Relaxed point defects in Al4TiO8 (C2/m)

Each is one defect in a periodic cell, named by the atoms that it adds and removes. Nearby atoms may have rearranged, and its site needn't be the most stable one. Unless it was free, the lattice is the bulk crystal's, which may come from another functional.

Zn in place of one Al atom (Al31O64Ti8Zn, charge +1), loosely relaxed in r2SCAN:
104
Lattice="5.1459 -5.8694 -7.6846 -5.1459 -5.8694 7.6846 -6.5777 -5.8694 -7.6827" pbc="T T T"
Al -0.297 -10.093 -12.719
O -2.062 -10.099 -11.961
O -0.033 -8.79 -11.26
Zn -2.119 -11.582 -10.608
Al -1.889 -8.747 -10.546
O -3.729 -8.8 -10.098
O -3.892 -11.724 -9.993
Al -4.713 -13.218 -9.903
Al -4.727 -10.229 -9.883
Al 1.173 -8.828 -9.931
O -1.454 -10.13 -9.401
O -1.518 -7.305 -9.443
O -5.427 -16.145 -8.294
O -5.509 -13.198 -8.345
O -5.506 -10.251 -8.319
O 0.477 -8.773 -8.307
O -5.446 -7.326 -8.308
Ti -0.725 -10.252 -7.696
Ti -0.694 -7.343 -7.696
O -1.822 -11.787 -7.097
O -1.858 -8.775 -7.037
O -1.874 -5.845 -7.05
O -5.719 -14.546 -6.039
O -5.764 -11.728 -5.982
O -5.735 -8.849 -6.001
O 0.122 -7.313 -5.954
O 0.075 -10.268 -5.905
O -5.738 -5.856 -5.773
Al -2.593 -11.737 -5.499
Al -2.644 -8.793 -5.46
Al 3.187 -7.35 -5.476
Al -2.671 -5.861 -5.474
Al 3.196 -4.378 -5.48
O -3.549 -13.18 -5.288
O -3.539 -10.286 -5.315
O 2.256 -8.811 -5.262
O -3.598 -4.378 -5.283
O -3.596 -7.33 -5.211
O 2.303 -5.858 -5.213
Al -5.379 -13.156 -4.883
Al -5.365 -10.301 -4.906
Al 0.441 -8.795 -4.87
Al -5.443 -7.44 -4.881
Al 0.449 -5.859 -4.865
O -7.256 -7.496 -4.254
O -7.247 -13.175 -4.184
O -1.37 -11.747 -4.168
O -7.267 -10.307 -4.204
O -1.387 -8.805 -4.182
O -1.399 -5.866 -4.201
O -5.161 -8.939 -3.581
O -5.185 -11.747 -3.544
O 0.685 -10.267 -3.47
O 0.642 -7.346 -3.523
O 0.628 -4.39 -3.51
Al -7.025 -8.866 -2.973
O -5.284 -6.503 -2.96
Al -7.035 -11.726 -2.85
Al -1.168 -7.353 -2.859
Al -1.221 -4.41 -2.86
Al -1.18 -10.285 -2.838
O -3.083 -4.459 -2.478
O -3.023 -13.233 -2.443
O -8.856 -11.724 -2.399
O -2.996 -10.307 -2.441
O -8.818 -8.759 -2.373
O -2.939 -7.426 -2.379
Al -3.945 -8.854 -2.256
Al -9.791 -13.189 -2.197
Al -3.941 -11.762 -2.247
Al -9.767 -10.248 -2.182
O -6.238 -7.242 -1.995
Al -3.766 -5.969 -1.964
O -6.671 -10.231 -1.771
O -0.813 -8.827 -1.767
O -0.907 -5.867 -1.757
O -0.885 -2.95 -1.754
O -0.837 -11.746 -1.716
O -4.71 -11.716 -0.658
O -4.666 -8.803 -0.635
O -4.585 -5.851 -0.451
Ti -0.003 -11.734 -0.013
Ti -5.86 -10.288 -0.013
Ti -0.07 -8.778 -0.042
Ti -0.043 -5.861 -0.014
Ti -0.063 -2.934 -0.01
Ti -5.683 -7.343 0.144
O -1.143 -10.27 0.648
O -6.977 -8.741 0.603
O -1.213 -7.333 0.626
O -1.207 -4.396 0.626
O -1.155 -1.44 0.647
O -5.031 -10.252 1.733
O -4.995 -7.333 1.811
Al -7.785 -8.785 2.185
Al -1.936 -7.33 2.233
Al -1.959 -4.404 2.212
O -2.878 -8.791 2.437
O -2.873 -5.87 2.443
Al -4.682 -8.828 2.886
Al -4.666 -5.827 2.897
O -6.544 -8.805 3.489
O -4.486 -7.339 4.213
Al -6.344 -7.346 4.855

Zn in place of one Al atom (Al79O160Ti20Zn, charge -1), relaxed in r2SCAN:
260
Lattice="0 14.6735 0 -11.0077 7.3368 7.6855 1.4317 0 15.3673" pbc="T T T"
Ti -0.004 5.868 0.002
Ti -0.004 8.805 0.002
Al -1.922 1.467 2.223
Al -1.921 4.404 2.222
Al -1.925 7.337 2.224
Al -1.921 10.269 2.222
Al -1.922 13.206 2.223
O -2.85 2.936 2.422
O -2.854 5.869 2.424
O -2.853 8.804 2.424
O -2.85 11.738 2.422
O -2.852 14.673 2.425
O -0.675 1.47 3.514
O -0.677 4.417 3.516
O -0.67 7.337 3.509
O -0.677 10.256 3.516
O -0.675 13.203 3.514
O -4.475 4.395 4.17
O -4.476 7.337 4.176
O -4.475 10.278 4.17
O -4.478 13.208 4.174
O -4.478 16.139 4.174
Al -0.47 2.941 4.862
Al -6.318 4.399 4.861
Al -0.471 5.871 4.856
Al -6.314 7.337 4.868
Al -0.471 8.803 4.856
Al -6.318 10.275 4.861
Al -0.47 11.732 4.862
Al -6.323 13.206 4.861
Al -0.465 14.674 4.859
Al -6.323 16.14 4.861
O -2.296 5.869 5.25
O -2.296 8.805 5.249
O -2.296 2.934 5.253
O -2.296 11.739 5.253
O -2.293 14.673 5.255
Al -3.225 4.402 5.459
Al -3.22 7.337 5.459
Al -3.225 10.271 5.459
Al -3.223 13.207 5.46
Al -3.223 16.14 5.46
O -5.959 5.857 5.93
O -0.126 7.337 5.948
O -5.959 8.816 5.93
O -5.976 11.744 5.944
O -5.978 14.673 5.943
O -5.976 17.603 5.944
O -0.126 1.47 5.951
O -0.132 4.41 5.956
O -0.132 10.264 5.956
O -0.126 13.203 5.951
O -3.986 4.388 7.039
O -3.958 7.337 7.046
O -9.862 8.808 7.05
O -3.986 10.285 7.039
O -9.862 11.738 7.047
O -3.992 13.211 7.041
O -9.86 14.673 7.044
O -3.991 16.136 7.041
O -9.862 17.609 7.047
O -9.862 20.539 7.05
Ti 0.715 4.401 7.682
Ti -5.151 5.896 7.695
Ti -11.005 7.337 7.694
Ti 0.711 7.337 7.684
Ti -5.151 8.779 7.695
Ti 0.715 10.272 7.682
Ti -5.131 11.723 7.687
Ti -5.14 14.674 7.687
Ti -5.131 17.625 7.687
O -6.261 7.337 8.19
O -0.425 2.933 8.329
O -0.43 5.871 8.335
O -0.43 8.802 8.335
O -6.28 10.281 8.333
O -0.425 11.741 8.329
O -6.284 13.209 8.329
O -0.422 14.673 8.328
O -6.284 16.138 8.329
O -6.28 19.066 8.333
O -4.31 5.869 9.431
O -10.211 7.337 9.432
O -4.31 8.804 9.431
O -10.246 10.297 9.437
O -4.298 11.743 9.427
O -10.187 13.21 9.429
O -4.3 14.673 9.427
O -10.187 16.137 9.429
O -4.298 17.604 9.427
O -10.246 19.05 9.437
Al -1.201 2.934 9.908
Al -1.212 5.871 9.914
Zn -7.13 7.337 9.913
Al -1.212 8.802 9.914
Al -7.07 10.281 9.913
Al -1.201 11.74 9.908
Al -7.064 13.211 9.905
Al -1.197 14.674 9.908
Al -7.064 16.136 9.905
Al -7.07 19.066 9.913
O -2.13 4.398 10.113
O -8.098 5.739 10.136
O -2.14 7.337 10.122
O -8.098 8.934 10.136
O -2.13 10.275 10.113
O -8.005 11.757 10.111
O -2.127 13.208 10.115
O -8.001 14.673 10.112
O -2.127 16.139 10.115
O -8.005 17.59 10.111
Al -3.964 4.404 10.516
Al -3.985 7.337 10.526
Al -9.845 8.817 10.515
Al -3.964 10.269 10.516
Al -9.832 11.745 10.521
Al -3.96 13.207 10.513
Al -9.831 14.673 10.516
Al -3.961 16.14 10.513
Al -9.832 17.602 10.521
Al -9.846 20.53 10.515
O 0.059 2.933 11.188
O -5.801 4.39 11.193
O 0.054 5.868 11.191
O 0.054 8.805 11.191
O -5.801 10.284 11.193
O 0.059 11.741 11.188
O -5.807 13.21 11.192
O 0.061 14.673 11.189
O -5.807 16.136 11.192
O -5.723 7.337 11.283
O -3.737 5.843 11.873
O -9.647 7.337 11.869
O -3.736 8.83 11.873
O -9.658 10.298 11.881
O -3.757 11.748 11.864
O -9.633 13.212 11.866
O -3.76 14.673 11.863
O -9.633 16.135 11.866
O -3.758 17.599 11.864
O -9.658 19.048 11.881
Al 0.26 1.466 12.541
Al 0.259 4.4 12.538
Al -5.599 5.886 12.534
Al 0.258 7.337 12.539
Al -5.599 8.788 12.534
Al 0.259 10.273 12.538
Al -5.606 11.733 12.536
Al 0.26 13.207 12.541
Al -5.607 14.674 12.537
Al -5.606 17.614 12.536
O -1.564 4.397 12.948
O -7.434 5.868 12.947
O -7.434 8.806 12.947
O -1.564 10.276 12.948
O -7.438 11.738 12.938
O -1.571 13.207 12.941
O -7.438 14.673 12.941
O -1.571 16.14 12.941
O -7.438 17.608 12.938
O -1.567 7.337 12.953
Al -2.501 2.934 13.144
Al -8.364 7.337 13.119
Al -8.37 10.269 13.13
Al -2.501 11.74 13.144
Al -8.368 13.205 13.142
Al -2.502 14.673 13.144
Al -8.368 16.141 13.142
Al -8.37 19.077 13.13
Al -2.493 5.866 13.154
Al -2.493 8.808 13.154
O 0.602 2.935 13.623
O -5.259 4.406 13.63
O 0.608 5.87 13.623
O 0.608 8.804 13.623
O -5.259 10.268 13.63
O 0.603 11.739 13.623
O -5.264 13.205 13.627
O 0.606 14.674 13.624
O -5.264 16.142 13.627
O -5.249 7.337 13.671
O -3.278 2.932 14.725
O -3.265 5.864 14.738
O -9.141 7.337 14.711
O -3.265 8.809 14.738
O -9.143 10.275 14.719
O -3.278 11.742 14.725
O -9.144 13.207 14.723
O -3.28 14.673 14.723
O -9.144 16.14 14.723
O -9.143 19.072 14.719
Ti 1.42 2.935 15.373
Ti -4.428 4.406 15.365
Ti -4.417 7.337 15.374
Ti -10.282 8.803 15.362
Ti -4.428 10.267 15.365
Ti 1.42 11.739 15.373
Ti -4.429 13.204 15.365
Ti -4.429 16.143 15.365
Ti -10.282 20.544 15.362
O 0.267 1.466 15.999
O 0.263 4.416 15.994
O -5.571 5.867 16.017
O 0.277 7.337 16.006
O -5.571 8.806 16.017
O 0.263 10.257 15.994
O -5.577 11.74 16.01
O 0.267 13.208 15.999
O -5.577 14.673 16.01
O -5.577 17.607 16.01
O -3.596 4.399 17.108
O -3.592 7.337 17.118
O -9.448 8.804 17.107
O -3.596 10.274 17.108
O -9.452 11.739 17.108
O -3.596 13.207 17.107
O -9.453 14.673 17.107
O -3.596 16.14 17.107
O -9.452 17.608 17.108
O -9.448 20.543 17.107
Al -6.346 5.869 17.597
Al -6.346 8.804 17.597
Al -6.347 11.739 17.593
Al -6.348 14.673 17.593
Al -6.347 17.608 17.593
O -7.276 7.337 17.798
O -7.277 10.272 17.797
O -7.278 13.206 17.796
O -7.278 16.141 17.796
O -7.277 19.075 17.797
Al -3.249 5.868 18.199
Al -9.105 7.337 18.197
Al -3.249 8.805 18.199
Al -9.106 10.271 18.196
Al -3.248 11.738 18.195
Al -9.109 13.206 18.194
Al -3.249 14.673 18.196
Al -9.109 16.141 18.194
Al -3.248 17.608 18.195
Al -9.106 19.076 18.196
O -5.092 5.868 18.877
O -5.092 8.806 18.877
O -5.093 11.742 18.876
O -5.094 14.673 18.876
O -5.093 17.605 18.876
O -8.902 8.804 19.547
O -8.905 11.738 19.544
O -8.907 14.673 19.543
O -8.905 17.608 19.544
O -8.902 20.543 19.547
O -6.717 7.337 20.637
O -6.721 10.272 20.63
O -6.725 13.206 20.626
O -6.725 16.141 20.626
O -6.721 19.075 20.63
Al -7.649 8.804 20.837
Al -7.652 11.737 20.834
Al -7.654 14.673 20.83
Al -7.652 17.61 20.834
Al -7.649 20.543 20.837
